Relaxed structures: Y2Nb2C3

One point defect at a time was put into Y2Nb2C3: C vacancy (next to 2 Nb); C vacancy (next to 3 Nb and 3 Y); Y-on-Nb antisite. The perfect cell has 35 atoms. Its lattice was held, and the atoms relaxed.

Y2Nb2C3 (P-1), relaxed in r2SCAN:
{"group": "P-1", "cell": {"a": 3.406, "b": 5.796, "c": 6.105, "alpha": 107.52, "beta": 106.2, "gamma": 90.0}, "sites": [["C", "1a", 0, 0, 0], ["C", "2i", 0.2549, 0.7301, 0.5094], ["Nb", "2i", 0.1487, 0.3348, 0.2972], ["Y", "2i", 0.3892, 0.1637, 0.7779]]}

Y2Nb2C3 (P-1), relaxed in PBEsol:
{"group": "P-1", "cell": {"a": 3.374, "b": 5.74, "c": 6.041, "alpha": 107.29, "beta": 106.22, "gamma": 90.0}, "sites": [["C", "1a", 0, 0, 0], ["C", "2i", 0.2539, 0.7311, 0.5081], ["Nb", "2i", 0.1484, 0.3359, 0.2968], ["Y", "2i", 0.3883, 0.1629, 0.7771]]}

A neutral C vacancy (next to 2 Nb) in Y2Nb2C3 (P-1), 35-atom cell, relaxed in r2SCAN:
{"group": "P-1", "cell": {"a": 7.777, "b": 8.53, "c": 8.944, "alpha": 81.05, "beta": 69.68, "gamma": 87.94}, "sites": [["C", "2i", 0.0674, 0.5556, 0.2829], ["C", "2i", 0.1334, 0.6492, 0.9171], ["C", "2i", 0.1977, 0.1973, 0.1981], ["C", "2i", 0.2643, 0.7543, 0.4875], ["C", "2i", 0.3331, 0.8448, 0.1145], ["C", "2i", 0.3985, 0.4, 0.4011], ["C", "2i", 0.4643, 0.9551, 0.6853], ["Nb", "2i", 0.0751, 0.7627, 0.1226], ["Nb", "2i", 0.1262, 0.4184, 0.0847], ["Nb", "2i", 0.2722, 0.976, 0.3124], ["Nb", "2i", 0.3308, 0.6238, 0.2901], ["Nb", "2i", 0.4722, 0.1762, 0.5135], ["Y", "2i", 0.08, 0.3018, 0.462], ["Y", "2i", 0.1258, 0.8979, 0.7307], ["Y", "2i", 0.279, 0.5019, 0.6657], ["Y", "2i", 0.3266, 0.0986, 0.9324], ["Y", "2i", 0.4774, 0.7038, 0.8649]]}

A neutral C vacancy (next to 2 Nb) in Y2Nb2C3 (P-1), 35-atom cell, relaxed in PBEsol:
{"group": "P-1", "cell": {"a": 7.699, "b": 8.462, "c": 8.859, "alpha": 81.16, "beta": 69.53, "gamma": 88.01}, "sites": [["C", "2i", 0.066, 0.556, 0.2838], ["C", "2i", 0.1351, 0.6489, 0.9162], ["C", "2i", 0.1973, 0.1973, 0.1983], ["C", "2i", 0.2629, 0.7546, 0.4884], ["C", "2i", 0.335, 0.8448, 0.1133], ["C", "2i", 0.3986, 0.4, 0.4011], ["C", "2i", 0.4628, 0.9551, 0.6866], ["Nb", "2i", 0.0743, 0.7644, 0.1223], ["Nb", "2i", 0.127, 0.4199, 0.084], ["Nb", "2i", 0.2714, 0.9757, 0.3136], ["Nb", "2i", 0.3312, 0.6244, 0.2888], ["Nb", "2i", 0.4714, 0.1759, 0.5141], ["Y", "2i", 0.0794, 0.3028, 0.4619], ["Y", "2i", 0.1264, 0.897, 0.7316], ["Y", "2i", 0.2786, 0.5027, 0.6653], ["Y", "2i", 0.327, 0.0975, 0.9328], ["Y", "2i", 0.4775, 0.7043, 0.8646]]}

A neutral C vacancy (next to 3 Nb and 3 Y) in Y2Nb2C3 (P-1), 35-atom cell, relaxed in r2SCAN:
34
Lattice="-5.8624 5.1094 0.0201 -4.0646 -5.1094 -5.4899 -1.7978 -6.8126 5.51" pbc="T T T"
C -9.881 0.003 -5.433
Y -5.67 -3.409 -4.564
C -7.558 -1.713 -3.967
Nb -8.793 -0.005 -3.657
Nb -8.799 -3.408 -3.615
Nb -6.994 -5.095 -1.82
Nb -6.943 -1.834 -1.841
Nb -6.934 1.841 -1.843
C -8.235 -6.815 -1.467
C -2.402 -1.673 -1.479
C -8.274 -3.431 -1.447
Y -4.294 -6.86 -0.881
Y -10.122 -5.107 -0.861
Y -4.304 -3.37 -0.898
Y -4.278 0.009 -0.886
C -5.876 -8.515 0.019
C -5.847 -5.12 0.011
C -5.879 -1.699 0.004
C -5.888 1.703 -0.004
Y -7.463 -6.814 0.932
Y -7.468 -3.404 0.942
Y -1.608 -1.702 0.911
Y -7.422 0.001 0.946
C -3.461 -6.8 1.482
C -9.348 -5.103 1.546
C -3.477 -3.414 1.482
C -3.478 -0.004 1.49
Nb -4.713 -5.114 1.845
Nb -4.733 -8.513 1.873
Nb -4.715 -1.698 1.868
Nb -2.934 -6.808 3.669
Nb -2.939 -3.421 3.669
C -4.182 -5.113 4.025
Y -6.075 -3.409 4.615

A neutral C vacancy (next to 3 Nb and 3 Y) in Y2Nb2C3 (P-1), 35-atom cell, relaxed in PBEsol:
34
Lattice="-5.8011 5.0612 0.0085 -4.0329 -5.0612 -5.4519 -1.7683 -6.7483 5.4604" pbc="T T T"
C -9.79 0.003 -5.41
Y -5.624 -3.376 -4.546
C -7.474 -1.692 -3.956
Nb -8.72 -3.373 -3.597
Nb -8.717 -0.003 -3.638
Nb -6.924 -5.05 -1.826
Nb -6.875 -1.8 -1.844
Nb -6.867 1.808 -1.847
C -8.167 -6.751 -1.463
C -2.391 -1.662 -1.462
C -8.198 -3.395 -1.446
Y -4.244 -6.792 -0.877
Y -10.014 -5.06 -0.868
Y -4.253 -3.337 -0.894
Y -4.227 0.008 -0.88
C -5.811 -8.432 0.008
C -5.784 -5.07 -0.003
C -5.816 -1.683 -0.005
C -5.827 1.685 -0.012
Y -7.388 -6.749 0.903
Y -7.392 -3.375 0.913
Y -1.594 -1.684 0.895
Y -7.347 0.001 0.92
C -3.414 -6.738 1.46
C -9.237 -5.058 1.506
C -3.426 -3.383 1.457
C -3.431 -0.002 1.467
Nb -4.665 -5.064 1.83
Nb -4.67 -1.686 1.848
Nb -4.684 -8.433 1.854
Nb -2.893 -6.746 3.628
Nb -2.895 -3.386 3.624
C -4.141 -5.064 3.989
Y -5.995 -3.38 4.572

A neutral Y-on-Nb antisite in Y2Nb2C3 (P-1), 35-atom cell, relaxed in r2SCAN:
35
Lattice="-5.8624 5.1094 0.0201 -4.0646 -5.1094 -5.4899 -1.7978 -6.8126 5.51" pbc="T T T"
Y -5.683 -3.404 -4.64
C -7.472 -1.85 -3.971
Nb -8.744 -3.428 -3.635
Y -8.973 -0.007 -3.567
Nb -6.985 -5.145 -1.814
Nb -6.983 -1.701 -1.804
Nb -6.996 1.687 -1.805
C -8.207 -3.412 -1.475
C -2.403 -1.707 -1.499
C -8.272 -6.813 -1.423
C -8.178 -0.004 -1.338
Y -10.122 -5.103 -0.877
Y -4.286 0.002 -0.889
Y -4.266 -6.819 -0.847
Y -4.257 -3.401 -0.839
C -5.867 -8.522 0.012
C -5.863 -5.117 0.03
C -5.838 -1.707 0.035
C -5.847 1.723 0.031
Y -7.49 -6.814 0.948
Y -7.433 -3.398 0.921
Y -1.647 -1.721 0.858
Y -7.439 0.005 0.976
C -3.484 -6.792 1.465
C -9.278 -4.966 1.529
C -3.459 -3.401 1.497
C -3.465 -0.02 1.494
Nb -4.692 -8.51 1.845
Nb -4.726 -5.085 1.858
Nb -4.718 -1.709 1.865
Nb -2.979 -6.79 3.633
Nb -2.941 -3.38 3.669
C -4.205 -5.096 4.022
Y -6.062 -3.412 4.612
C -1.859 -6.809 5.318

A neutral Y-on-Nb antisite in Y2Nb2C3 (P-1), 35-atom cell, relaxed in PBEsol:
35
Lattice="-5.8011 5.0612 0.0085 -4.0329 -5.0612 -5.4519 -1.7683 -6.7483 5.4604" pbc="T T T"
Y -5.633 -3.373 -4.617
C -7.398 -1.823 -3.957
Nb -8.669 -3.396 -3.616
Y -8.903 -0.006 -3.543
Nb -6.913 -5.091 -1.818
Nb -6.909 -1.688 -1.809
Nb -6.921 1.676 -1.812
C -8.14 -3.379 -1.469
C -2.391 -1.691 -1.485
C -8.196 -6.748 -1.426
C -8.101 -0.004 -1.34
Y -10.013 -5.054 -0.884
Y -4.236 0.002 -0.885
Y -4.216 -6.757 -0.846
Y -4.209 -3.368 -0.835
C -5.808 -8.439 0.001
C -5.802 -5.07 0.014
C -5.778 -1.691 0.025
C -5.784 1.705 0.019
Y -1.628 -1.705 0.843
Y -7.416 -6.749 0.919
Y -7.356 -3.365 0.895
Y -7.361 0.005 0.949
C -3.433 -6.73 1.44
C -9.174 -4.928 1.495
C -3.412 -3.37 1.475
C -3.409 -0.017 1.471
Nb -4.651 -8.427 1.826
Nb -4.678 -5.041 1.838
Nb -4.667 -1.691 1.847
Nb -2.935 -6.73 3.585
Nb -2.897 -3.351 3.625
C -4.16 -5.049 3.983
Y -5.985 -3.38 4.569
C -1.825 -6.745 5.273
